Relaxed point defects in CaHf2GeO7 (Cmcm)

Each is one defect in a periodic cell, named by the atoms that it adds and removes. Nearby atoms may have rearranged, and its site needn't be the most stable one. Unless it was free, the lattice is the bulk crystal's, which may come from another functional.

Cl in place of one O atom (Ca8ClGe8Hf16O55, charge -1), loosely relaxed in r2SCAN:
88
Lattice="-7.2146 0 6.9667 -7.2146 0 -6.9667 0 -9.9129 6.9667" pbc="T T T"
O -7.208 -1.516 -5.234
Ca -7.195 -0.023 -3.472
O -4.97 -1.323 -3.266
O -9.451 -1.317 -3.232
O -7.208 -4.24 -1.743
Hf -8.877 -2.683 -1.699
Hf -5.542 -2.667 -1.706
O -7.215 -1.543 -1.713
O -5.779 -6.244 -0.368
O -8.642 -6.221 -0.341
O -12.182 -1.285 -0.231
O -9.424 -1.289 -0.212
O -4.982 -1.286 -0.222
O -2.206 -1.278 -0.177
Ge -7.208 -4.998 -0.022
Ca -3.649 -4.976 -0.006
Ge -10.795 -0.009 -0.03
Ca -7.287 -0.029 0.041
Ge -3.586 -0.037 0.034
O -8.575 -3.678 0.28
O -5.857 -3.686 0.28
O -7.173 -6.005 1.529
Hf -5.549 -7.337 1.575
O -10.863 -3.389 1.632
O -7.203 -8.485 1.73
Hf -8.864 -7.271 1.708
O -10.822 -6.475 1.712
O -3.628 -6.478 1.721
O -3.568 -3.386 1.667
Hf -12.505 -2.283 1.717
O -10.831 -0.691 1.732
Hf -9.204 -2.26 1.786
Hf -5.266 -2.295 1.81
Hf -1.919 -2.277 1.763
O -7.237 -1.548 1.79
O -3.59 -0.72 1.767
O -9.397 -8.656 3.229
Ge -7.543 -4.572 3.178
O -13.058 -3.657 3.246
O -5.004 -8.64 3.282
O -1.373 -3.649 3.271
O -5.464 -3.504 3.376
Ge -10.8 -9.9 3.49
Ge -3.616 -9.893 3.478
Ca -10.898 -4.943 3.483
Ca -3.483 -4.876 3.459
O -9.136 -3.505 3.454
Ca -7.222 -0.005 3.487
O -8.716 -6.241 3.597
O -13.062 -6.241 3.681
O -1.374 -6.232 3.691
O -9.411 -1.152 3.73
Cl -5.847 -6.13 3.818
O -5.018 -1.146 3.751
Hf -9.115 -7.575 5.136
O -10.762 -9.188 5.212
Hf -12.477 -7.643 5.16
Hf -1.923 -7.631 5.195
O -3.627 -6.596 5.234
O -10.812 -6.524 5.201
O -7.302 -4.146 5.175
Hf -5.533 -2.67 5.209
O -7.227 -1.555 5.21
O -3.604 -9.262 5.254
O -7.194 -8.438 5.255
O -10.893 -3.437 5.333
O -3.55 -3.445 5.285
Hf -8.932 -2.649 5.297
Hf -5.218 -7.82 5.403
O -8.577 -6.245 6.689
O -5.835 -6.296 6.76
Ca -3.596 -4.992 6.94
Ge -7.225 -4.937 6.903
Ca -7.221 -0.034 6.931
O -12.208 -8.652 7.11
O -9.451 -8.614 7.204
O -2.225 -8.628 7.168
O -8.591 -3.658 7.222
O -5.843 -3.676 7.153
O -4.963 -8.668 7.28
O -7.218 -8.341 8.716
Hf -8.9 -7.227 8.682
Hf -5.547 -7.201 8.723
O -7.232 -5.634 8.68
O -9.489 -8.551 10.206
O -4.927 -8.556 10.2
Ge -7.216 -4.941 10.432
O -7.201 -8.408 12.172

Cl in place of one O atom (Ca8ClGe8Hf16O55, atomic moments summing to 0.8 μB), loosely relaxed in r2SCAN:
88
Lattice="-7.2146 0 6.9667 -7.2146 0 -6.9667 0 -9.9129 6.9667" pbc="T T T"
O -7.226 -1.509 -5.23
Ca -7.193 0 -3.484
O -4.99 -1.309 -3.277
O -9.44 -1.308 -3.239
O -7.215 -4.245 -1.75
Hf -8.889 -2.673 -1.723
Hf -5.544 -2.665 -1.734
O -7.22 -1.553 -1.73
O -5.812 -6.251 -0.314
O -8.601 -6.244 -0.288
O -12.204 -1.293 -0.245
O -9.455 -1.291 -0.245
O -4.972 -1.29 -0.238
O -2.209 -1.301 -0.19
Ge -7.215 -4.969 -0.023
Ca -3.622 -4.943 0.001
Ge -10.822 -0.011 -0.037
Ca -7.289 -0.016 0.01
Ge -3.569 -0.038 0.031
O -5.849 -3.664 0.241
O -8.587 -3.66 0.256
Hf -5.531 -7.293 1.573
O -7.189 -5.808 1.636
O -7.195 -8.398 1.732
Hf -8.876 -7.247 1.715
O -10.819 -6.462 1.719
O -3.601 -6.475 1.712
O -10.858 -3.379 1.672
Hf -12.52 -2.282 1.715
Hf -9.212 -2.223 1.73
O -7.259 -1.505 1.733
O -10.844 -0.682 1.719
O -3.621 -3.391 1.77
Hf -5.29 -2.26 1.756
Hf -1.933 -2.286 1.763
O -3.585 -0.721 1.756
O -9.413 -8.642 3.237
O -13.054 -3.661 3.243
O -4.997 -8.625 3.289
O -1.364 -3.657 3.262
O -8.891 -3.534 3.32
O -5.897 -3.46 3.269
Ge -7.486 -4.718 3.356
Ge -10.799 -9.909 3.483
Ge -3.625 -9.897 3.474
Ge -14.416 -4.949 3.471
Ca -10.869 -4.936 3.472
Ca -3.36 -4.939 3.464
Ca -7.223 -0.008 3.476
O -8.693 -6.25 3.64
O -13.045 -6.242 3.69
O -1.361 -6.248 3.705
O -9.454 -1.218 3.712
O -4.982 -1.223 3.722
Cl -5.707 -6.09 3.841
O -10.791 -9.193 5.21
O -7.185 -8.412 5.242
Hf -1.905 -7.651 5.214
Hf -12.479 -7.639 5.168
Hf -9.136 -7.606 5.179
O -10.814 -6.515 5.219
O -7.328 -4.18 5.223
O -3.599 -3.459 5.202
Hf -5.56 -2.672 5.185
O -7.234 -1.544 5.213
O -3.584 -9.269 5.255
O -3.592 -6.606 5.284
O -10.856 -3.441 5.257
Hf -8.93 -2.639 5.27
Hf -5.203 -7.828 5.42
O -8.578 -6.263 6.711
O -5.832 -6.301 6.77
Ge -7.233 -4.953 6.942
Ca -3.626 -4.969 6.94
Ca -7.218 -0.021 6.948
O -12.208 -8.638 7.129
O -9.449 -8.628 7.187
O -2.206 -8.637 7.185
O -8.626 -3.676 7.237
O -5.853 -3.677 7.156
O -4.948 -8.673 7.286
O -7.208 -8.352 8.705
Hf -8.888 -7.254 8.681
Hf -5.539 -7.216 8.731
O -7.228 -5.652 8.697
O -9.467 -8.585 10.214
O -4.952 -8.589 10.21
O -7.188 -8.42 12.176

Cl in place of one O atom (Ca8ClGe8Hf16O55, charge +1), loosely relaxed in r2SCAN:
88
Lattice="-7.2146 0 6.9667 -7.2146 0 -6.9667 0 -9.9129 6.9667" pbc="T T T"
O -7.226 -1.504 -5.227
Ge -10.804 -0.009 -3.484
O -4.988 -1.304 -3.281
O -9.437 -1.3 -3.245
O -7.206 -4.256 -1.751
Hf -8.887 -2.673 -1.74
Hf -5.54 -2.666 -1.748
O -7.215 -1.559 -1.744
O -12.201 -1.308 -0.253
O -9.451 -1.296 -0.255
O -8.573 -6.26 -0.241
O -5.837 -6.264 -0.237
O -4.97 -1.301 -0.23
O -2.208 -1.316 -0.194
Ge -7.221 -4.946 -0.01
Ca -3.605 -4.939 0.005
Ge -10.815 -0.029 -0.04
Ca -7.28 -0.022 0
Ge -3.56 -0.048 0.035
O -5.839 -3.664 0.219
O -8.6 -3.649 0.218
Hf -5.471 -7.322 1.58
O -7.184 -8.326 1.741
Hf -8.889 -7.237 1.728
O -10.814 -6.46 1.735
O -3.576 -6.48 1.72
O -7.255 -5.615 1.74
O -10.854 -3.384 1.679
Hf -12.518 -2.285 1.718
Hf -5.306 -2.275 1.725
Hf -9.202 -2.233 1.705
O -7.26 -1.498 1.714
O -10.837 -0.688 1.716
O -3.632 -3.402 1.794
Hf -1.932 -2.295 1.762
O -3.584 -0.727 1.757
O -13.045 -3.668 3.24
O -8.802 -3.597 3.249
O -6.053 -3.521 3.206
O -9.422 -8.615 3.252
O -4.969 -8.615 3.292
O -1.351 -3.662 3.256
Ge -7.461 -4.758 3.395
Ca -7.191 -9.901 3.478
Ge -14.403 -4.958 3.476
Ca -3.304 -4.961 3.468
Ca -10.872 -4.934 3.472
Ca -7.216 -0.024 3.476
O -13.033 -6.253 3.702
O -1.34 -6.266 3.716
O -8.618 -6.217 3.686
O -9.457 -1.271 3.702
O -4.983 -1.286 3.704
Cl -5.689 -6.068 3.833
O -10.804 -9.209 5.211
O -7.17 -8.405 5.24
Hf -1.89 -7.661 5.227
Hf -12.48 -7.642 5.176
Hf -9.132 -7.621 5.211
O -10.811 -6.522 5.23
O -7.323 -4.217 5.201
O -3.615 -3.469 5.178
O -10.838 -3.446 5.238
Hf -5.561 -2.673 5.186
O -7.232 -1.558 5.226
O -3.569 -9.281 5.259
O -3.584 -6.613 5.274
Hf -8.929 -2.642 5.259
Hf -5.191 -7.838 5.439
O -8.57 -6.271 6.724
O -5.821 -6.308 6.773
Ca -3.627 -4.966 6.941
Ge -7.229 -4.966 6.95
Ca -7.22 -0.017 6.961
O -12.193 -8.653 7.146
O -5.86 -3.681 7.142
O -9.441 -8.632 7.176
O -2.197 -8.643 7.203
O -8.617 -3.683 7.223
O -4.935 -8.68 7.289
O -7.194 -8.366 8.702
Hf -8.866 -7.273 8.689
Hf -5.533 -7.228 8.739
O -7.215 -5.663 8.703
O -9.443 -8.613 10.224
O -4.96 -8.615 10.223
Ge -10.825 -9.912 10.442
O -7.179 -8.43 12.185

Cl in place of one O atom (Ca8ClGe8Hf16O55, charge -3), loosely relaxed in r2SCAN:
88
Lattice="-7.2146 0 6.9667 -7.2146 0 -6.9667 0 -9.9129 6.9667" pbc="T T T"
O -7.22 -1.508 -5.226
O -9.526 -1.344 -3.287
O -4.918 -1.345 -3.285
O -7.225 -3.869 -1.971
Hf -8.9 -2.604 -1.762
Hf -5.546 -2.605 -1.754
O -7.224 -1.412 -1.794
Ge -7.251 -5.142 -0.49
O -9.387 -1.219 -0.278
O -5.059 -1.206 -0.284
O -12.134 -1.344 -0.2
O -2.313 -1.345 -0.198
O -8.963 -6.411 -0.082
O -5.491 -6.418 -0.087
Ca -7.219 -9.879 0.045
Ca -10.822 -4.943 -0.008
Ca -3.639 -4.942 -0.006
Ge -10.775 -0.028 0.01
Ge -3.667 -0.024 0.01
O -8.687 -3.607 0.106
O -5.752 -3.592 0.11
O -7.223 -8.257 1.739
Hf -9.04 -7.33 1.741
Hf -5.404 -7.33 1.739
O -10.948 -6.44 1.741
O -3.497 -6.442 1.741
Cl -7.212 -5.364 1.742
O -10.798 -3.413 1.74
O -3.644 -3.41 1.742
Hf -9.09 -2.401 1.742
Hf -5.352 -2.396 1.741
Hf -12.465 -2.293 1.741
Hf -1.978 -2.294 1.74
O -7.223 -1.502 1.741
O -10.722 -0.753 1.741
O -3.724 -0.748 1.741
O -13.002 -3.702 3.149
O -1.443 -3.703 3.149
O -9.448 -8.783 3.222
O -4.994 -8.786 3.22
Ca -7.22 -9.879 3.436
Ge -0.006 -4.907 3.442
O -8.69 -3.606 3.376
O -5.753 -3.594 3.372
Ca -10.818 -4.942 3.489
Ca -3.638 -4.942 3.487
Ge -10.777 -0.028 3.472
Ge -3.667 -0.024 3.473
O -8.959 -6.413 3.565
O -5.489 -6.417 3.568
O -13.088 -6.229 3.774
O -1.353 -6.234 3.769
O -9.386 -1.216 3.76
O -5.057 -1.207 3.766
Ge -7.237 -5.147 3.974
O -10.826 -9.199 5.226
O -3.612 -9.2 5.223
O -7.222 -8.368 5.171
Hf -9.178 -7.637 5.173
Hf -5.265 -7.634 5.169
O -10.827 -6.515 5.227
O -3.613 -6.517 5.221
O -10.831 -3.414 5.224
O -3.616 -3.415 5.224
Hf -8.9 -2.605 5.242
Hf -5.546 -2.604 5.237
Hf -12.48 -7.63 5.28
Hf -1.964 -7.638 5.275
O -7.224 -1.412 5.275
O -7.224 -3.869 5.453
O -8.569 -6.233 6.68
O -5.874 -6.23 6.674
Ca -7.222 -9.895 6.952
Ge -7.221 -4.907 7.007
O -12.206 -8.786 7.231
O -2.233 -8.783 7.224
O -9.457 -8.584 7.206
O -4.982 -8.577 7.204
O -8.658 -3.703 7.3
O -5.786 -3.702 7.298
O -7.222 -8.382 8.708
Hf -8.875 -7.228 8.708
Hf -5.567 -7.23 8.708
O -7.218 -5.696 8.708
O -9.461 -8.582 10.21
O -4.983 -8.579 10.211
Ca -7.22 -9.895 10.463
O -7.222 -8.368 12.244

Cl in place of one O atom (Ca8ClGe8Hf16O55, charge -2, atomic moments summing to 0.7 μB), loosely relaxed in r2SCAN:
88
Lattice="-7.2146 0 6.9667 -7.2146 0 -6.9667 0 -9.9129 6.9667" pbc="T T T"
O -7.214 -1.483 -5.248
O -9.509 -1.346 -3.29
O -4.919 -1.349 -3.289
O -7.217 -4.216 -1.81
Hf -8.91 -2.647 -1.761
Hf -5.52 -2.648 -1.762
O -7.214 -1.56 -1.819
O -9.41 -1.23 -0.319
O -5.017 -1.232 -0.315
O -8.607 -6.293 -0.206
O -5.821 -6.293 -0.21
O -12.171 -1.298 -0.219
O -2.256 -1.293 -0.22
Ge -7.215 -4.925 -0.137
Ca -7.215 -9.889 -0.002
Ca -10.824 -4.928 -0.014
Ca -7.213 -0.073 -0.003
Ge -10.786 -0.025 -0.021
Ge -3.645 -0.021 -0.023
O -8.644 -3.598 0.149
O -5.786 -3.599 0.146
O -7.214 -8.223 1.734
Hf -9.01 -7.298 1.709
Hf -5.414 -7.3 1.701
O -10.889 -6.444 1.678
O -3.532 -6.442 1.664
O -10.845 -3.402 1.689
O -3.585 -3.399 1.685
Hf -12.48 -2.267 1.721
Hf -1.949 -2.266 1.719
O -10.757 -0.73 1.726
O -3.67 -0.725 1.725
Hf -9.135 -2.353 1.816
Hf -5.295 -2.353 1.817
O -7.215 -1.548 1.762
Cl -7.213 -5.24 2.018
O -9.413 -8.755 3.2
O -5.021 -8.761 3.191
O -13.056 -3.663 3.212
O -1.376 -3.662 3.212
Ca -7.212 -9.908 3.442
O -8.854 -3.544 3.363
O -5.574 -3.546 3.363
Ca -10.807 -4.933 3.47
Ca -3.612 -4.931 3.464
Ge -10.805 -0.004 3.464
Ca -7.216 -0.004 3.483
Ge -3.627 -0.006 3.464
O -8.994 -6.388 3.582
O -5.405 -6.387 3.557
O -13.065 -6.243 3.72
O -1.367 -6.243 3.72
O -5.044 -1.169 3.749
O -9.385 -1.165 3.752
Ge -7.2 -5.755 4.264
O -10.806 -9.194 5.207
O -3.628 -9.19 5.205
O -7.219 -8.538 5.229
Hf -9.15 -7.658 5.226
Hf -12.489 -7.633 5.216
Hf -5.293 -7.637 5.224
Hf -1.947 -7.634 5.218
O -10.836 -3.438 5.24
O -3.592 -3.44 5.241
Hf -8.888 -2.655 5.192
Hf -5.542 -2.658 5.192
O -10.836 -6.537 5.297
O -3.595 -6.532 5.303
O -7.219 -4.1 5.273
O -7.213 -1.51 5.253
O -8.593 -6.234 6.743
O -5.83 -6.229 6.758
Ca -10.816 -4.927 6.948
Ge -7.215 -4.902 6.996
O -12.182 -8.674 7.174
O -2.248 -8.668 7.174
O -9.452 -8.604 7.204
O -4.98 -8.6 7.201
O -8.603 -3.656 7.222
O -5.826 -3.655 7.22
O -7.214 -8.377 8.7
Hf -8.874 -7.231 8.694
Hf -5.554 -7.23 8.695
O -7.217 -5.67 8.703
O -9.486 -8.556 10.204
O -4.946 -8.559 10.206
Ge -7.216 -4.94 10.414
O -7.217 -8.402 12.188
